Relaxed structures: Fm-3m Cu(111) on F-43m CdSe(111)A

12 cells of Cu(111) on 4 of CdSe(111)A, with [11-2] along [10-1]; the film is strained by −1.2% and −1.2% in the plane and +0.8% along its normal. The learned potential PET-MAD placed the film on the substrate, for up to three pairs of terminations. DFT then relaxed up to 6 Å on each side of the interface, with the rest of the substrate held and the rest of the film rigid, and the same atoms of each slab alone.

The interface (28 Cd, 72 Cu and 28 Se atoms), relaxed in r2SCAN+rVV10:
128
Lattice="8.6421 0 0 -4.3211 7.4843 0 0 0 50.4" pbc="T T F"
Se 4.333 2.441 7.579
Se -2.095 6.274 7.583
Se 2.122 6.269 7.583
Cd 4.337 0.007 8.651
Cd 2.609 3.998 8.678
Cd 6.061 3.998 8.671
Cd 4.332 6.992 8.671
Se 0.007 0.017 11.262
Se 4.327 0.004 11.308
Se -2.147 3.741 11.264
Se 2.156 3.742 11.266
Cd 2.181 1.246 12.155
Cd 6.475 1.244 12.153
Cd 0.003 5.009 12.154
Cd 4.327 4.996 12.169
Se 2.161 1.247 14.804
Se 6.482 1.247 14.804
Se 0 4.989 14.804
Se 4.321 4.989 14.804
Cd 0 2.495 15.686
Cd 4.321 2.495 15.686
Cd -2.16 6.237 15.686
Cd 2.16 6.237 15.686
Se 0 2.495 18.332
Se 4.321 2.495 18.332
Se -2.16 6.237 18.332
Se 2.16 6.237 18.332
Cd 0 0 19.214
Cd 4.321 0 19.214
Cd -2.16 3.742 19.214
Cd 2.161 3.742 19.214
Se 0 0 21.86
Se 4.321 0 21.86
Se -2.16 3.742 21.86
Se 2.161 3.742 21.86
Cd 2.161 1.247 22.742
Cd 6.482 1.247 22.742
Cd 0 4.989 22.742
Cd 4.321 4.989 22.742
Se 2.161 1.247 25.388
Se 6.482 1.247 25.388
Se 0 4.989 25.388
Se 4.321 4.989 25.388
Cd -0.01 2.487 26.233
Cd 4.335 2.48 26.233
Cd 2.158 6.252 26.224
Cd -2.15 6.24 26.331
Se 2.04 6.371 28.841
Se 4.481 2.357 28.854
Se -0.032 2.499 28.903
Se -2.199 6.313 28.975
Cd 2.229 3.724 29.192
Cd 8.568 0.081 30.055
Cd -2.045 3.821 30.068
Cd -0.082 7.462 30.16
Se 4.028 4.806 31.028
Cu 7.761 1.159 32.527
Cu 5.626 2.358 32.532
Cu -0.819 3.608 32.544
Cu -0.829 6.094 32.513
Cu 1.276 7.375 32.549
Cu 3.451 1.063 32.566
Cu 1.267 2.316 32.55
Cu 1.316 4.858 32.564
Cu -3.017 7.355 32.561
Cu 3.381 3.481 32.749
Cu 5.716 4.821 32.662
Cu 3.418 6.239 32.704
Cu 0.559 1.092 34.638
Cu 4.889 1.141 34.632
Cu 7.052 2.383 34.62
Cu 0.606 3.6 34.613
Cu 0.602 6.106 34.622
Cu -1.592 7.318 34.638
Cu 2.717 2.314 34.691
Cu 4.897 3.604 34.703
Cu -1.549 4.859 34.653
Cu 2.744 4.871 34.703
Cu 4.912 6.095 34.693
Cu 2.713 7.386 34.677
Cu 2.011 1.099 36.722
Cu 6.339 1.132 36.722
Cu -0.139 2.368 36.684
Cu 4.176 2.36 36.742
Cu 2.016 3.607 36.728
Cu 6.352 3.615 36.722
Cu -0.127 4.861 36.707
Cu 4.182 4.858 36.746
Cu -2.293 6.102 36.734
Cu 2.016 6.115 36.738
Cu -0.137 7.355 36.684
Cu 4.176 7.356 36.724
Cu 3.464 1.122 38.789
Cu 7.785 1.122 38.789
Cu 1.303 2.37 38.789
Cu 5.624 2.37 38.789
Cu -0.858 3.617 38.789
Cu 3.464 3.617 38.789
Cu 1.303 4.864 38.789
Cu 5.624 4.864 38.789
Cu -0.858 6.112 38.789
Cu 3.463 6.112 38.789
Cu -3.018 7.359 38.789
Cu 1.303 7.359 38.789
Cu 0.579 1.115 40.836
Cu 4.9 1.115 40.836
Cu 2.74 2.363 40.836
Cu 7.061 2.363 40.836
Cu 0.579 3.61 40.836
Cu 4.9 3.61 40.836
Cu -1.581 4.858 40.836
Cu 2.74 4.858 40.836
Cu 0.579 6.105 40.836
Cu 4.9 6.105 40.836
Cu -1.581 7.352 40.836
Cu 2.74 7.352 40.836
Cu 2.02 1.116 42.881
Cu 6.341 1.116 42.881
Cu -0.14 2.363 42.881
Cu 4.181 2.363 42.881
Cu 2.02 3.611 42.881
Cu 6.341 3.611 42.881
Cu -0.14 4.858 42.881
Cu 4.181 4.858 42.881
Cu -2.301 6.105 42.881
Cu 2.02 6.105 42.881
Cu -0.14 7.353 42.881
Cu 4.181 7.353 42.881

The slab of F-43m CdSe(111)A alone (28 Cd and 28 Se atoms), relaxed in r2SCAN+rVV10:
56
Lattice="8.6421 0 0 -4.3211 7.4843 0 0 0 38.4" pbc="T T F"
Se 4.333 2.441 7.194
Se -2.095 6.274 7.199
Se 2.122 6.269 7.199
Cd 4.337 0.007 8.267
Cd 2.609 3.998 8.293
Cd 6.061 3.998 8.286
Cd 4.332 6.992 8.287
Se 0.007 0.017 10.877
Se 4.327 0.004 10.923
Se -2.147 3.741 10.88
Se 2.156 3.742 10.881
Cd 2.181 1.246 11.77
Cd 6.475 1.244 11.769
Cd 0.003 5.009 11.77
Cd 4.327 4.996 11.784
Se 2.161 1.247 14.419
Se 6.482 1.247 14.419
Se 0 4.989 14.419
Se 4.321 4.989 14.419
Cd 0 2.495 15.301
Cd 4.321 2.495 15.301
Cd -2.16 6.237 15.301
Cd 2.16 6.237 15.301
Se 0 2.495 17.948
Se 4.321 2.495 17.948
Se -2.16 6.237 17.948
Se 2.16 6.237 17.948
Cd 0 0 18.83
Cd 4.321 0 18.83
Cd -2.16 3.742 18.83
Cd 2.161 3.742 18.83
Se 0 0 21.476
Se 4.321 0 21.476
Se -2.16 3.742 21.476
Se 2.161 3.742 21.476
Cd 2.161 1.247 22.358
Cd 6.482 1.247 22.358
Cd 0 4.989 22.358
Cd 4.321 4.989 22.358
Se 2.161 1.247 25.004
Se 6.482 1.247 25.004
Se 0 4.989 25.004
Se 4.321 4.989 25.004
Cd 4.321 2.495 25.773
Cd -2.16 6.236 25.774
Cd 2.162 6.236 25.773
Cd 0 2.493 26.201
Se 4.317 2.513 28.389
Se -2.175 6.225 28.39
Se 2.175 6.227 28.389
Cd 4.323 0 28.567
Se -0.004 2.491 29.022
Cd 2.378 3.867 29.633
Cd 6.255 3.865 29.633
Cd 4.32 7.228 29.63
Se 4.318 4.987 31.206

The strained slab of Fm-3m Cu(111) alone (72 Cu atoms), relaxed in r2SCAN+rVV10:
72
Lattice="8.6421 0 0 -4.3211 7.4843 0 0 0 24" pbc="T T F"
Cu 3.447 1.094 6.854
Cu 7.768 1.094 6.854
Cu 1.286 2.341 6.854
Cu 5.607 2.341 6.854
Cu -0.874 3.588 6.854
Cu 3.447 3.589 6.854
Cu 1.286 4.836 6.854
Cu 5.607 4.836 6.854
Cu -0.874 6.083 6.854
Cu 3.447 6.083 6.854
Cu -3.035 7.331 6.854
Cu 1.286 7.331 6.854
Cu 0.573 1.104 8.903
Cu 4.893 1.104 8.903
Cu 2.733 2.352 8.904
Cu 7.054 2.351 8.903
Cu 0.573 3.599 8.904
Cu 4.894 3.598 8.904
Cu -1.588 4.846 8.904
Cu 2.734 4.846 8.903
Cu 0.573 6.093 8.904
Cu 4.894 6.094 8.903
Cu -1.588 7.341 8.903
Cu 2.733 7.341 8.904
Cu 2.015 1.108 10.962
Cu 6.336 1.109 10.962
Cu -0.146 2.356 10.962
Cu 4.175 2.356 10.963
Cu 2.015 3.603 10.962
Cu 6.336 3.603 10.963
Cu -0.146 4.851 10.963
Cu 4.175 4.85 10.962
Cu -2.306 6.098 10.962
Cu 2.015 6.098 10.963
Cu -0.146 7.345 10.962
Cu 4.175 7.345 10.962
Cu 3.461 1.116 13.024
Cu 7.782 1.116 13.024
Cu 1.3 2.364 13.024
Cu 5.621 2.364 13.024
Cu -0.86 3.611 13.024
Cu 3.461 3.611 13.024
Cu 1.3 4.859 13.024
Cu 5.621 4.859 13.024
Cu -0.86 6.106 13.024
Cu 3.461 6.106 13.024
Cu -3.021 7.353 13.024
Cu 1.3 7.353 13.024
Cu 0.577 1.109 15.071
Cu 4.898 1.109 15.071
Cu 2.737 2.357 15.071
Cu 7.058 2.357 15.071
Cu 0.577 3.604 15.071
Cu 4.898 3.604 15.071
Cu -1.584 4.852 15.071
Cu 2.737 4.852 15.071
Cu 0.577 6.099 15.071
Cu 4.898 6.099 15.071
Cu -1.584 7.346 15.071
Cu 2.737 7.346 15.071
Cu 2.018 1.11 17.117
Cu 6.339 1.11 17.117
Cu -0.143 2.357 17.117
Cu 4.178 2.357 17.117
Cu 2.018 3.605 17.117
Cu 6.339 3.605 17.117
Cu -0.143 4.852 17.117
Cu 4.178 4.852 17.117
Cu -2.303 6.099 17.117
Cu 2.018 6.099 17.117
Cu -0.143 7.347 17.117
Cu 4.178 7.347 17.117

The interface (28 Cd, 72 Cu and 28 Se atoms), relaxed in r2SCAN+rVV10:
128
Lattice="8.6421 0 0 -4.3211 7.4843 0 0 0 50.4" pbc="T T F"
Cd 6.511 1.247 7.66
Se -2.156 6.238 8.472
Se -0.074 2.449 8.702
Se 4.425 2.437 8.683
Se 2.169 6.333 8.681
Cd 2.185 3.738 9.371
Cd -2.152 3.948 9.667
Cd -4.14 7.378 9.668
Cd -0.165 7.38 9.66
Se 2.161 3.742 12.087
Se -2.161 3.747 12.287
Se -4.319 7.482 12.286
Se -0.003 7.481 12.282
Cd 2.161 1.247 13.102
Cd 6.482 1.247 13.102
Cd 0 4.989 13.102
Cd 4.321 4.989 13.102
Se 2.161 1.247 15.748
Se 6.482 1.247 15.748
Se 0 4.989 15.748
Se 4.321 4.989 15.748
Cd 0 2.495 16.631
Cd 4.321 2.495 16.631
Cd -2.16 6.237 16.631
Cd 2.16 6.237 16.631
Se 0 2.495 19.277
Se 4.321 2.495 19.277
Se -2.16 6.237 19.277
Se 2.16 6.237 19.277
Cd 0 0 20.159
Cd 4.321 0 20.159
Cd -2.16 3.742 20.159
Cd 2.161 3.742 20.159
Se 0 0 22.805
Se 4.321 0 22.805
Se -2.16 3.742 22.805
Se 2.161 3.742 22.805
Cd 2.161 1.247 23.687
Cd 6.482 1.247 23.687
Cd 0 4.989 23.687
Cd 4.321 4.989 23.687
Se 2.114 1.203 26.305
Se 6.522 1.226 26.302
Se 4.297 5.006 26.304
Se -0.014 4.98 26.381
Cd 4.314 2.468 26.959
Cd 2.157 6.242 27.25
Cd 0.008 2.476 27.271
Cd -2.196 6.215 27.258
Se 4.298 2.413 29.581
Se -0.008 2.158 29.928
Se -2.456 6.318 29.916
Se 2.398 6.34 29.905
Cd -2.122 3.719 30.284
Cd 2.088 3.738 30.28
Cd -0.026 7.309 30.284
Cu 0.693 1.153 32.428
Cu 5.035 6.121 32.432
Cu 2.839 7.365 32.424
Cu 5.006 1.139 32.581
Cu 2.861 2.393 32.572
Cu 7.173 2.376 32.558
Cu 0.696 3.646 32.587
Cu 5.017 3.627 32.581
Cu -1.458 4.875 32.611
Cu 2.871 4.886 32.58
Cu 0.685 6.123 32.605
Cu -1.476 7.384 32.564
Cu 4.299 7.382 34.475
Cu 2.117 1.149 34.573
Cu 6.47 1.124 34.569
Cu -0.013 2.38 34.594
Cu 4.3 2.394 34.63
Cu 2.146 3.648 34.612
Cu 6.469 3.621 34.614
Cu -0.019 4.884 34.626
Cu 4.316 4.906 34.578
Cu -2.194 6.139 34.606
Cu 2.151 6.149 34.604
Cu -0.036 7.382 34.614
Cu 7.908 1.136 36.635
Cu 3.593 6.148 36.636
Cu -2.913 7.389 36.636
Cu 3.571 1.149 36.657
Cu 1.426 2.397 36.652
Cu 5.752 2.385 36.654
Cu -0.733 3.636 36.661
Cu 3.587 3.655 36.655
Cu 1.428 4.896 36.662
Cu 5.745 4.885 36.657
Cu -0.745 6.139 36.661
Cu 1.418 7.389 36.653
Cu 0.711 1.164 38.717
Cu 5.032 1.164 38.717
Cu 2.872 2.411 38.717
Cu 7.193 2.411 38.717
Cu 0.711 3.658 38.717
Cu 5.032 3.658 38.717
Cu -1.449 4.906 38.717
Cu 2.872 4.906 38.717
Cu 0.711 6.153 38.717
Cu 5.032 6.153 38.717
Cu -1.449 7.401 38.717
Cu 2.872 7.401 38.717
Cu 2.148 1.157 40.763
Cu 6.469 1.157 40.763
Cu -0.012 2.404 40.763
Cu 4.309 2.404 40.763
Cu 2.148 3.651 40.763
Cu 6.469 3.651 40.763
Cu -0.012 4.899 40.763
Cu 4.309 4.899 40.763
Cu -2.173 6.146 40.763
Cu 2.148 6.146 40.763
Cu -0.012 7.394 40.763
Cu 4.309 7.394 40.763
Cu 3.589 1.157 42.809
Cu 7.91 1.157 42.809
Cu 1.429 2.405 42.809
Cu 5.75 2.405 42.809
Cu -0.732 3.652 42.809
Cu 3.589 3.652 42.809
Cu 1.429 4.899 42.809
Cu 5.75 4.899 42.809
Cu -0.732 6.147 42.809
Cu 3.589 6.147 42.809
Cu -2.892 7.394 42.809
Cu 1.429 7.394 42.809

The slab of F-43m CdSe(111)A alone (28 Cd and 28 Se atoms), relaxed in r2SCAN+rVV10:
56
Lattice="8.6421 0 0 -4.3211 7.4843 0 0 0 35.84" pbc="T T F"
Cd 6.511 1.247 6.786
Se -2.156 6.238 7.598
Se -0.074 2.449 7.828
Se 4.425 2.437 7.809
Se 2.169 6.333 7.807
Cd 2.185 3.738 8.497
Cd -2.152 3.948 8.793
Cd -4.14 7.378 8.794
Cd -0.165 7.38 8.787
Se 2.161 3.742 11.213
Se -2.161 3.747 11.413
Se -4.319 7.482 11.412
Se -0.003 7.481 11.408
Cd 2.161 1.247 12.228
Cd 6.482 1.247 12.228
Cd 0 4.989 12.228
Cd 4.321 4.989 12.228
Se 2.161 1.247 14.875
Se 6.482 1.247 14.875
Se 0 4.989 14.875
Se 4.321 4.989 14.875
Cd 0 2.495 15.757
Cd 4.321 2.495 15.757
Cd -2.16 6.237 15.757
Cd 2.16 6.237 15.757
Se 0 2.495 18.403
Se 4.321 2.495 18.403
Se -2.16 6.237 18.403
Se 2.16 6.237 18.403
Cd 0 0 19.285
Cd 4.321 0 19.285
Cd -2.16 3.742 19.285
Cd 2.161 3.742 19.285
Se 0 0 21.931
Se 4.321 0 21.931
Se -2.16 3.742 21.931
Se 2.161 3.742 21.931
Cd 2.161 1.247 22.813
Cd 6.482 1.247 22.813
Cd 0 4.989 22.813
Cd 4.321 4.989 22.813
Se 2.158 1.242 25.443
Se 6.475 1.242 25.443
Se 4.313 4.982 25.443
Se -0.008 4.98 25.48
Cd 4.317 2.489 26.309
Cd -0.004 2.458 26.37
Cd -2.191 6.244 26.366
Cd 2.175 6.244 26.367
Se -0.005 2.228 29.01
Se 4.317 2.491 28.978
Se -2.397 6.363 29.006
Se 2.375 6.362 29.006
Cd -1.993 3.837 29.054
Cd 1.989 3.834 29.055
Cd -0.012 7.284 29.054
